Relaxed structures: Fm-3m NbN(100) on P63/mmc BN(0001)

5 cells of NbN(100) on 9 of BN(0001), with [001] along [1-100]; the film is strained by +2.3% and −1.6% in the plane and +0.2% along its normal. The learned potential PET-MAD placed the film on the substrate, for up to three pairs of terminations. DFT then relaxed up to 6 Å on each side of the interface, with the rest of the substrate held and the rest of the film rigid, and the same atoms of each slab alone.

The interface (54 B, 84 N and 30 Nb atoms), relaxed in r2SCAN+rVV10:
168
Lattice="0 4.3341 0 -11.2603 -2.1671 0 0 0 44.8" pbc="T T F"
N -9.993 -1.444 7.031
B -11.244 -0.722 7.031
B -8.741 -0.722 7.031
B -6.239 -0.722 7.031
N -11.244 0.723 7.031
N -8.742 0.723 7.031
N -6.239 0.723 7.031
N -3.737 0.723 7.031
N -1.235 0.723 7.031
B -9.992 1.445 7.031
B -7.49 1.445 7.031
B -4.988 1.445 7.031
B -2.486 1.445 7.031
N -7.49 2.89 7.031
N -4.988 2.89 7.031
N -2.486 2.89 7.031
B -3.737 3.612 7.031
B -1.234 3.612 7.031
B -10.019 -1.454 10.354
N -8.768 -0.732 10.354
N -6.266 -0.732 10.354
B -8.768 0.713 10.354
B -6.265 0.713 10.354
B -3.763 0.713 10.354
B -1.261 0.713 10.354
N -10.019 1.436 10.354
N -7.517 1.436 10.354
N -5.014 1.436 10.354
N -2.512 1.436 10.354
N -0.01 1.436 10.354
B -7.516 2.88 10.354
B -5.014 2.88 10.354
B -2.512 2.88 10.354
B -0.01 2.88 10.354
N -3.763 3.603 10.354
N -1.261 3.603 10.354
N -10.009 -1.445 13.722
N -7.507 -1.445 13.722
B -8.758 -0.722 13.722
B -6.256 -0.722 13.722
B -3.753 -0.722 13.722
N -8.758 0.722 13.722
N -6.256 0.722 13.722
N -3.753 0.722 13.722
N -1.251 0.722 13.722
B -10.009 1.445 13.722
B -7.507 1.445 13.722
B -5.005 1.445 13.722
B -2.502 1.445 13.722
B 0 1.445 13.722
N -5.005 2.889 13.722
N -2.502 2.889 13.722
N 0 2.889 13.722
B -1.251 3.612 13.722
B -10.009 -1.445 16.958
B -7.507 -1.445 16.958
N -8.758 -0.722 16.958
N -6.256 -0.722 16.958
N -3.753 -0.722 16.958
B -8.758 0.722 16.958
B -6.256 0.722 16.958
B -3.753 0.722 16.958
B -1.251 0.722 16.958
N -10.009 1.445 16.958
N -7.507 1.445 16.958
N -5.005 1.445 16.958
N -2.502 1.445 16.958
N 0 1.445 16.958
B -5.005 2.889 16.958
B -2.502 2.889 16.958
B 0 2.889 16.958
N -1.251 3.612 16.958
N -10.013 -1.431 20.245
N -7.512 -1.434 20.217
B -8.761 -0.71 20.231
B -6.259 -0.714 20.211
B -3.755 -0.708 20.218
N -8.76 0.735 20.235
N -6.258 0.73 20.209
N -3.758 0.737 20.218
N -1.253 0.737 20.235
B -10.011 1.458 20.239
B -7.507 1.456 20.219
B -5.01 1.458 20.211
B -2.505 1.458 20.227
B -0.003 1.46 20.241
N -5.004 2.903 20.208
N -2.505 2.903 20.227
N -0.003 2.905 20.242
B -1.254 3.627 20.236
N -6.27 -0.693 23.317
B -6.273 0.748 23.363
B -1.257 0.744 23.443
N -7.522 1.476 23.416
N -5.022 1.475 23.422
B -5.029 2.921 23.437
N -1.259 3.636 23.413
B -7.511 -1.415 23.453
B -3.767 0.762 23.526
N -2.505 1.476 23.497
N -0.01 1.473 23.476
B -2.509 2.923 23.501
B -0.015 2.915 23.518
B -10.028 -1.409 23.637
N -3.772 -0.691 23.581
B -8.757 0.758 23.613
N -8.759 -0.694 23.657
N -10.025 1.472 23.69
N -6.1 -0.76 26.286
N -3.811 1.414 26.279
N -8.159 1.413 26.389
N -10.557 -0.752 26.457
N -1.503 3.578 26.488
Nb -8.338 -0.756 26.646
Nb -3.932 -0.753 26.619
Nb -5.972 1.408 26.62
Nb -10.352 1.41 26.65
Nb -1.694 1.405 26.655
Nb -5.868 -0.757 28.536
Nb -8.369 1.398 28.637
Nb -3.597 1.386 28.558
N -8.049 -0.768 28.717
Nb -10.325 -0.738 28.679
N -10.617 1.429 28.749
N -5.972 1.407 28.678
N -1.337 1.443 28.712
Nb -1.608 3.613 28.685
N -3.763 3.551 28.789
N -8.084 1.412 30.846
N -3.746 1.44 30.784
N -10.623 -0.772 30.885
Nb -8.392 -0.753 30.891
N -5.976 -0.747 30.863
Nb -1.598 1.35 30.921
N -1.356 3.523 30.873
Nb -10.32 1.393 30.979
Nb -5.863 1.411 31.007
Nb -3.591 3.609 30.999
Nb -10.704 -0.744 33.075
N -8.452 -0.744 33.075
Nb -6.2 -0.744 33.075
N -3.948 -0.744 33.075
N -10.704 1.423 33.075
Nb -8.452 1.423 33.075
N -6.2 1.423 33.075
Nb -3.948 1.423 33.075
N -1.696 1.423 33.075
Nb -1.696 3.59 33.075
N -10.693 -0.743 35.237
N -6.189 -0.743 35.237
N -8.441 1.424 35.237
N -3.936 1.424 35.237
N -1.684 3.591 35.237
Nb -8.44 -0.742 35.423
Nb -3.936 -0.742 35.423
Nb -10.692 1.425 35.423
Nb -6.188 1.425 35.423
Nb -1.684 1.425 35.423
Nb -10.696 -0.741 37.342
Nb -6.192 -0.741 37.342
Nb -8.444 1.426 37.342
Nb -3.94 1.426 37.342
Nb -1.688 3.593 37.342
N -8.443 -0.741 37.62
N -3.939 -0.741 37.62
N -10.695 1.426 37.62
N -6.191 1.426 37.62
N -1.687 1.426 37.62

The strained slab of Fm-3m NbN(100) alone (30 N and 30 Nb atoms), relaxed in r2SCAN+rVV10:
60
Lattice="0 4.3341 0 -11.2603 -2.1671 0 0 0 25.6" pbc="T T F"
N -5.817 -0.857 7.105
N -8.13 1.311 7.131
N -3.698 1.302 7.156
N -1.353 3.474 7.204
N -10.405 -0.864 7.26
Nb -7.976 -0.858 7.5
Nb -10.321 1.302 7.499
Nb -5.92 1.306 7.473
Nb -1.487 1.309 7.497
Nb -3.571 3.47 7.483
Nb -6.009 -0.856 9.399
Nb -8.339 1.286 9.446
Nb -10.338 -0.829 9.485
N -5.9 1.312 9.535
Nb -3.556 1.342 9.453
Nb -1.591 3.447 9.489
N -8.156 -0.884 9.63
N -10.57 1.336 9.567
N -1.304 1.282 9.591
N -3.816 3.511 9.552
N -5.803 -0.862 11.636
N -10.252 -0.877 11.695
N -8.115 1.307 11.675
N -3.532 1.297 11.678
N -1.368 3.481 11.682
Nb -7.974 -0.86 11.85
Nb -10.385 1.287 11.801
Nb -5.792 1.301 11.813
Nb -1.224 1.314 11.825
Nb -3.602 3.464 11.787
Nb -10.682 -0.859 13.904
N -8.43 -0.859 13.904
Nb -6.178 -0.859 13.904
N -10.682 1.308 13.904
Nb -8.43 1.308 13.904
N -6.178 1.308 13.904
Nb -3.926 1.308 13.904
N -1.674 1.308 13.904
N -3.926 3.475 13.904
Nb -1.674 3.475 13.904
N -10.671 -0.858 16.066
N -6.166 -0.858 16.066
N -8.418 1.31 16.066
N -3.914 1.31 16.066
N -1.662 3.477 16.066
Nb -8.418 -0.856 16.253
Nb -10.67 1.311 16.253
Nb -6.166 1.311 16.253
Nb -1.661 1.311 16.253
Nb -3.914 3.478 16.253
Nb -10.674 -0.855 18.172
Nb -6.17 -0.855 18.172
Nb -8.422 1.312 18.172
Nb -3.918 1.312 18.172
Nb -1.666 3.479 18.172
N -8.421 -0.855 18.449
N -10.673 1.312 18.449
N -6.169 1.312 18.449
N -1.665 1.312 18.449
N -3.917 3.479 18.449
